Relaxed surfaces of Y3Pt4Al7 (C2/m)

Miller indices refer to the conventional cell with roughly a = 15.8 Å, b = 4.3 Å, c = 9.5 Å, beta = 125.5°. A slab's termination, or an adsorbate's site, needn't be the most stable one. Unless it was free, the lattice is the bulk crystal's, which may come from another functional.

A (001) slab (28 Al, 16 Pt and 12 Y atoms), relaxed in r2SCAN:
56
Lattice="8.0932 0 0 2.2217 8.1846 0 0 0 30.7042" pbc="T T F"
Al 5.517 0.689 7.794
Al 8.065 0.009 8.308
Al 9.074 4.13 8.619
Y 4.044 3.266 9.081
Y 5.21 7.404 9.115
Al 7.065 2.377 9.152
Al 8.267 6.64 9.187
Pt 1.436 1.787 9.417
Pt 2.606 5.906 9.393
Pt 6.706 4.769 9.976
Pt 5.416 0.721 10.43
Al 4.381 5.396 11.237
Al 3.099 1.363 11.312
Y 8.066 0.011 11.5
Y 9.179 4.103 11.615
Al 6.026 2.858 11.657
Al 7.099 6.759 11.676
Pt 3.716 3.409 12.731
Pt 4.811 7.462 12.728
Pt 7.687 2.328 13.637
Pt 8.822 6.374 13.633
Al 3.156 5.739 13.733
Y 5.085 0.82 13.771
Al 2.03 1.646 13.787
Y 6.154 4.914 13.908
Al 7.993 0.04 14.74
Al 9.08 4.113 14.79
Al 4.881 7.483 15.349
Al 3.745 3.357 15.355
Al 7.64 6.727 15.915
Al 6.505 2.615 15.964
Y 2.473 5.926 16.796
Al 4.375 1.009 16.917
Y 1.32 1.835 16.933
Al 5.47 5.101 16.971
Pt 6.811 0.327 17.068
Pt 7.898 4.466 17.071
Pt 3.816 3.378 17.976
Pt 4.911 7.431 17.973
Al 1.527 4.081 19.029
Al 2.6 7.982 19.048
Y 7.54 6.736 19.089
Y 6.432 2.644 19.205
Al 3.305 1.292 19.392
Al 4.245 5.444 19.468
Pt 0.989 1.934 20.274
Pt 1.921 6.071 20.728
Pt 4.969 0.868 21.287
Pt 6.02 4.934 21.311
Al 8.453 4.2 21.517
Al 7.433 0.278 21.552
Y 3.416 3.436 21.59
Y 4.582 7.574 21.623
Al 7.646 6.71 22.085
Al 6.433 2.647 22.396
Al 0.888 1.967 22.91

A (001) slab (14 Al, 8 Pt and 6 Y atoms), relaxed in r2SCAN with the first 11 atoms held:
28
Lattice="4.2404 0 0 -2.1202 7.8105 0 0 0 30.0985" pbc="T T F"
Pt 0 2.7 12.734
Pt 0 6.837 13.668
Al 2.12 1.543 13.763
Y 2.12 4.684 13.834
Al 2.12 7.713 14.746
Al 0 2.743 15.352
Al 0 5.583 15.958
Y 2.12 0.802 16.871
Al 2.12 3.942 16.941
Pt 2.12 6.459 17.037
Pt 0 2.786 17.971
Al 2.118 5.325 7.742
Al -0.001 0.094 8.309
Y -0.001 3.168 9.069
Al -0.001 6.318 9.149
Pt 2.119 1.016 9.399
Pt 2.119 5.121 10.298
Al 2.12 2.735 11.294
Y 2.12 7.807 11.494
Al -0.001 5.102 11.703
Al -0.001 0.438 19.046
Y 0.001 5.511 19.092
Al 2.12 2.737 19.431
Pt 2.119 0.33 20.647
Pt 2.118 4.557 21.316
Al 2.119 7.078 21.438
Y 0 2.487 21.544
Al -0.002 5.651 22.119

A (112) slab (28 Al, 16 Pt and 12 Y atoms), relaxed in r2SCAN:
56
Lattice="8.0932 0 0 3.0722 12.3247 0 0 0 24.3356" pbc="T T F"
Al 2.073 2.173 7.814
Pt 1.444 4.593 7.964
Al 7.98 6.564 7.997
Pt 5.553 5.923 8.167
Y 6.12 11.521 8.171
Al 8.524 9.424 8.343
Al 3.095 10.391 8.302
Al 6.056 8.372 8.432
Al 9.138 12.253 8.443
Y 7.005 3.269 8.468
Y 2.914 7.209 8.516
Pt 0.403 0.494 8.754
Pt 4.386 1.749 8.894
Al 3.794 4.225 8.857
Al 9.002 5.257 10.245
Pt 4.375 9.159 10.181
Pt 8.45 7.733 10.378
Al 6.782 9.726 10.717
Al 7.096 1.162 10.796
Y 1.887 2.372 10.782
Al 4.564 11.622 10.796
Al 4.292 0.186 10.928
Y 5.883 6.355 10.94
Al 4.934 3.085 11.079
Y 9.785 10.419 11.121
Pt 3.255 5.08 11.343
Pt 7.354 3.637 11.49
Al 2.719 7.601 11.529
Pt 0.206 0.012 12.845
Al 7.913 8.373 12.806
Pt 7.377 10.894 12.992
Y 8.94 5.554 13.214
Al 2.626 0.564 13.256
Al 3.268 3.464 13.407
Y 4.749 9.619 13.396
Al 8.557 2.487 13.54
Al 6.068 4.352 13.539
Y 5.673 1.277 13.553
Al 3.85 6.248 13.619
Pt 2.182 8.241 13.958
Al 9.723 10.717 14.09
Pt 6.257 6.815 14.154
Pt 3.174 1.9 15.441
Al 6.838 11.749 15.478
Pt 7.157 3.155 15.581
Y 7.718 8.765 15.82
Y 0.555 0.38 15.868
Al 1.494 3.72 15.892
Al 4.576 7.602 15.903
Al 7.537 5.583 16.034
Al 2.108 6.55 15.993
Y 4.512 4.453 16.164
Pt 5.079 10.051 16.168
Al 2.652 9.41 16.339
Pt 9.188 11.381 16.371
Al 5.486 1.476 16.522

A (100) slab (14 Al, 8 Pt and 6 Y atoms), relaxed in r2SCAN:
28
Lattice="4.2404 0 0 0 9.4559 0 0 0 26.5855" pbc="T T F"
Y 0 0.001 7.752
Al 0 6.217 7.896
Pt 0 3.713 8.226
Al 2.12 2.361 8.286
Pt 2.12 7.561 8.519
Al 0 2.155 10.116
Y 2.12 4.987 10.086
Al 2.12 0.124 10.164
Al 0 7.688 10.186
Pt 2.12 2.355 11.524
Pt 0 6.118 12.114
Al 2.12 7.521 12.148
Al 0 3.5 12.468
Y 0 0.286 12.578
Y 2.12 5.033 14.008
Al 2.12 1.819 14.117
Al 0 7.254 14.438
Pt 2.12 8.657 14.472
Pt 0 2.963 15.062
Al 0 5.195 16.421
Al 2.12 7.087 16.4
Y 0 0.332 16.499
Al 2.12 3.163 16.469
Pt 0 7.213 18.067
Al 0 2.958 18.3
Pt 2.12 1.605 18.36
Al 2.12 8.557 18.69
Y 2.12 5.318 18.834

A (20-1) slab (14 Al, 8 Pt and 6 Y atoms), relaxed in r2SCAN with the first 10 atoms held:
28
Lattice="4.2404 0 0 2.1202 8.0454 0 0 0 28.9682" pbc="T T F"
Al 2.12 5.392 12.151
Pt 2.12 7.947 12.69
Y 2.12 2.257 12.996
Pt 4.24 4.612 13.302
Al 4.24 7.168 13.841
Al 4.24 0.537 15.127
Y 2.12 5.394 15.315
Al 4.24 3.227 15.523
Pt 2.12 1.857 15.937
Al 4.24 7.408 16.735
Al 4.24 6.175 7.801
Y 4.24 3.072 7.865
Al 2.12 0.827 8.136
Pt 2.12 7.568 8.439
Al 2.12 5.153 9.328
Pt 2.12 2.651 9.924
Al 4.241 1.253 10.461
Y 4.241 7.134 10.745
Al 4.24 3.972 10.851
Pt 4.241 4.923 17.563
Al 2.121 3.56 17.948
Y 4.241 1.396 18.121
Al 2.121 6.257 18.295
Al 4.242 7.625 19.866
Pt 2.121 2.131 20.166
Y 4.242 4.369 20.442
Pt 2.122 6.658 20.678
Al 4.241 1.116 21.159

A (10-1) slab (21 Al, 12 Pt and 9 Y atoms), relaxed in r2SCAN with the first 14 atoms held:
42
Lattice="4.2404 0 0 0 12.7299 0 0 0 28.3759" pbc="T T F"
Y 2.12 2.318 12.376
Y 2.12 6.219 12.41
Y 2.12 10.12 12.445
Al 0 12.584 12.41
Pt 0 4.133 13.546
Al 0 8.488 13.886
Al 2.12 12.577 14.401
Pt 0 11.034 14.521
Al 0 1.748 14.611
Al 2.12 4.178 14.936
Pt 2.12 7.622 15.025
Al 0 6.079 15.145
Al 2.12 10.168 15.661
Pt 2.12 1.794 16
Y 0 8.788 7.663
Y 0 4.047 7.796
Al 2.12 6.45 7.83
Y 0 12.56 7.919
Pt 2.12 10.684 8.755
Al 2.12 2.261 9.16
Al 0 6.397 9.697
Pt 2.12 4.733 9.751
Al 2.12 8.327 9.876
Al 0 10.58 10.22
Pt 0 1.382 10.264
Al 2.12 12.567 10.434
Al 0 3.973 10.972
Pt 0 8.303 11.306
Al 2.12 5.956 17.025
Y 0 12.498 17.042
Y 0 3.663 17.113
Y 0 8.507 17.124
Pt 2.12 10.266 18.429
Al 2.12 2.124 18.665
Pt 2.12 4.687 19.312
Al 2.12 7.402 19.432
Pt 0 0.919 19.641
Al 0 10.924 19.666
Al 0 5.911 19.793
Pt 0 8.448 19.842
Al 2.12 12.434 19.769
Al 0 3.346 20.115

A (20-3) slab (56 Al, 32 Pt and 24 Y atoms), relaxed in r2SCAN:
112
Lattice="8.4808 0 0 -2.1202 19.529 0 0 0 27.6217" pbc="T T F"
Al 0 6.672 8.013
Al 4.239 6.68 8.007
Y 6.361 19.342 7.961
Al 2.118 8.262 8.061
Al 6.362 8.263 8.055
Al 2.114 3.038 8.639
Al 6.367 3.043 8.644
Pt 2.124 5.554 8.576
Pt 6.356 5.559 8.58
Y 6.36 15.682 8.566
Y 2.12 15.829 8.604
Pt -0.004 8.95 9.208
Pt 4.243 8.95 9.204
Al 0.013 13.514 9.289
Al 4.228 13.515 9.291
Pt -0.088 17.789 9.323
Pt 4.327 17.791 9.323
Pt -0.001 2.048 9.674
Y 2.12 10.977 9.706
Y 6.361 11.013 9.656
Pt 4.24 2.072 9.788
Al -0.001 4.674 9.818
Al 4.24 4.659 9.789
Al 2.112 0.636 10.193
Al 6.368 0.637 10.192
Al 2.119 18.338 10.415
Al 6.361 18.052 10.701
Y 2.118 7.195 10.927
Y 6.362 7.207 10.929
Al -0.021 15.758 10.868
Al 4.263 15.759 10.867
Al 6.359 13.845 11.109
Al 2.119 13.872 11.101
Pt 0.006 12.32 11.558
Pt 4.232 12.319 11.557
Y 2.121 3.444 11.655
Y 6.36 3.448 11.659
Al -0.014 9.765 11.655
Al 4.254 9.764 11.652
Al 0.001 1.098 12.158
Al 4.239 1.104 12.2
Pt 2.121 16.182 12.165
Pt 4.239 5.48 12.342
Pt 6.361 16.093 12.276
Pt 0 5.485 12.355
Al 2.119 11.817 12.914
Al 6.36 11.775 12.886
Y 0.031 18.172 12.872
Y 4.211 18.171 12.871
Pt 2.121 9.198 13.033
Pt 6.361 9.175 13.068
Al 0.01 7.705 13.519
Al 4.232 7.703 13.514
Al 2.123 5.769 13.749
Al 6.357 5.79 13.749
Y 0.018 14.356 13.811
Y 4.222 14.354 13.811
Al 0.004 3.39 13.872
Al 4.238 3.411 13.873
Al 2.129 1.477 14.108
Al 6.351 1.475 14.103
Pt 0 0.006 14.553
Pt 2.119 19.512 14.589
Y 4.209 10.538 14.75
Al 2.121 16.892 14.707
Al 6.361 16.935 14.736
Y 0.03 10.538 14.75
Pt 2.121 3.7 15.28
Pt 6.361 3.696 15.266
Pt 6.36 12.617 15.346
Al 2.121 8.076 15.422
Al 6.36 8.082 15.464
Pt 2.119 12.528 15.456
Y 0.001 5.732 15.962
Y 4.24 5.736 15.967
Al -0.014 18.946 15.97
Al 4.254 18.945 15.967
Pt 0.008 16.391 16.064
Pt 4.234 16.389 16.063
Al 2.121 14.838 16.521
Al 6.362 14.865 16.513
Y -0.001 1.974 16.693
Y 4.243 1.986 16.694
Al -0.022 12.951 16.754
Al 4.262 12.952 16.754
Al 6.36 10.658 16.921
Al 2.121 10.371 17.207
Al -0.008 8.543 17.43
Al 4.249 8.545 17.429
Al 2.121 4.521 17.832
Al 6.362 4.507 17.804
Pt 2.12 7.109 17.834
Pt 6.361 7.132 17.947
Y 2.121 17.733 17.916
Y 6.36 17.697 17.966
Pt -0.086 10.919 18.299
Pt 4.328 10.921 18.299
Al 0.013 15.195 18.331
Al 4.228 15.196 18.332
Pt 2.117 0.231 18.417
Pt 6.364 0.231 18.414
Pt 0.005 3.622 19.041
Pt 4.237 3.627 19.045
Al -0.006 6.138 18.978
Al 4.247 6.142 18.982
Y 2.12 12.881 19.018
Y 6.362 13.028 19.056
Al -0.002 0.918 19.567
Al 4.243 0.918 19.561
Al 2.122 2.5 19.614
Al 6.36 2.509 19.609
Y 6.36 9.367 19.661

A (40-1) slab (42 Al, 24 Pt and 18 Y atoms), relaxed in r2SCAN:
84
Lattice="4.2404 0 0 0 31.4503 0 0 0 26.7767" pbc="T T F"
Y 0 0.055 8.012
Y 2.12 5.479 8.11
Y 0 21.191 8.138
Al 0 3.088 8.493
Al 2.12 18.788 8.512
Al 2.12 28.902 8.772
Al 0 7.506 8.934
Al 2.12 23.221 8.897
Pt 2.12 1.831 8.974
Al 0 12.971 9.028
Pt 2.12 8.775 9.121
Pt 0 24.497 9.101
Pt 0 17.687 9.178
Al 2.12 11.338 9.744
Al 0 27.081 9.659
Pt 0 5.147 9.971
Pt 2.12 13.896 10.034
Pt 2.12 20.906 10.043
Pt 0 29.616 10.049
Al 2.12 25.497 10.25
Al 0 9.778 10.309
Al 0 15.324 10.305
Al 2.12 31.053 10.443
Al 2.12 3.892 10.749
Al 0 19.633 10.768
Y 2.12 17.31 11.226
Y 0 1.646 11.255
Y 0 22.867 11.441
Y 2.12 7.149 11.456
Y 2.12 28.195 11.828
Y 0 12.488 11.944
Al 0 26.02 12.201
Al 2.12 10.281 12.291
Al 0 4.597 12.458
Al 2.12 20.273 12.491
Al 2.12 14.485 12.642
Pt 2.12 24.732 12.732
Al 0 30.206 12.653
Pt 0 9.007 12.77
Pt 2.12 0.172 12.957
Pt 0 15.885 12.957
Al 2.12 2.754 13.388
Al 0 18.479 13.388
Pt 2.12 5.336 13.82
Pt 0 21.073 13.82
Pt 2.12 12.226 14.045
Pt 0 27.952 14.006
Al 0 6.752 14.124
Al 2.12 22.473 14.135
Al 0 0.911 14.318
Al 2.12 16.685 14.285
Al 2.12 26.677 14.486
Al 0 10.938 14.576
Y 0 24.471 14.832
Y 2.12 8.763 14.949
Y 0 14.091 15.336
Y 2.12 29.81 15.321
Y 0 3.862 15.522
Y 2.12 19.648 15.551
Al 2.12 1.615 16.028
Al 0 17.325 16.008
Al 2.12 5.905 16.334
Al 2.12 11.461 16.527
Al 0 21.634 16.472
Al 0 27.18 16.468
Pt 0 7.342 16.727
Pt 2.12 16.052 16.734
Pt 2.12 23.062 16.743
Pt 0 0.361 16.806
Al 2.12 25.62 17.033
Al 0 9.877 17.118
Pt 0 19.271 17.599
Pt 0 12.461 17.675
Al 0 23.987 17.748
Pt 2.12 28.183 17.655
Pt 2.12 3.676 17.803
Al 0 29.452 17.842
Al 2.12 13.737 17.88
Al 2.12 8.057 18.005
Al 0 2.42 18.283
Al 2.12 18.17 18.265
Y 0 15.767 18.639
Y 2.12 0.029 18.667
Y 0 5.452 18.765

A (111) slab (28 Al, 16 Pt and 12 Y atoms), relaxed in r2SCAN with the first 21 atoms held:
56
Lattice="8.0932 0 0 -3.9101 9.4814 0 0 0 28.4849" pbc="T T F"
Al -0.172 6.217 11.916
Al 3.827 3.893 12.216
Pt 6.256 4.355 12.696
Pt -0.727 8.573 12.743
Y 4.761 7.16 12.888
Pt 2.155 5.746 13.032
Pt 7.176 0.483 13.079
Al 1.511 0.945 13.559
Al 1.6 8.102 13.859
Y 4.542 1.482 14.186
Al -0.627 2.686 14.299
Al 2.114 3.612 14.55
Al 4.854 4.538 14.801
Y -0.315 5.743 14.913
Al -1.283 8.604 15.24
Al 2.716 6.279 15.541
Pt 5.145 6.742 16.02
Pt 2.072 1.478 16.068
Y 7.56 0.065 16.212
Pt 6.065 2.869 16.404
Pt 1.044 8.133 16.356
Al -1.784 7.29 7.942
Al 0.422 8.565 8.115
Y 1.894 0.999 8.32
Al 3.122 9.271 8.304
Al 0.884 3.997 8.728
Al 4.927 1.631 8.891
Pt -0.72 2.051 9.313
Pt 0.214 6.281 9.377
Pt 4.409 7.578 9.627
Pt 3.19 3.305 9.705
Y 5.831 4.742 9.711
Al 2.683 5.734 10.313
Al -1.346 8.167 10.363
Al 0.406 0.331 10.925
Y 1.73 8.545 10.929
Al 3.212 1.223 11.246
Al 6.022 2.117 11.477
Y 0.823 3.361 11.651
Al 0.401 3.318 16.926
Al 4.364 0.97 17.128
Y 3.42 3.868 17.453
Al -1.751 5.087 17.596
Al 0.982 6.009 17.854
Al 3.741 6.884 18.115
Y -1.449 8.074 18.373
Al 1.533 1.533 18.702
Al 1.549 8.609 18.892
Pt 3.974 9.189 19.105
Y 6.466 2.36 19.337
Pt 1.018 3.929 19.412
Pt 3.901 1.055 19.531
Pt 4.902 5.2 19.691
Al -0.778 5.479 20.188
Al 3.325 3.312 20.4
Y 2.347 6.223 20.654
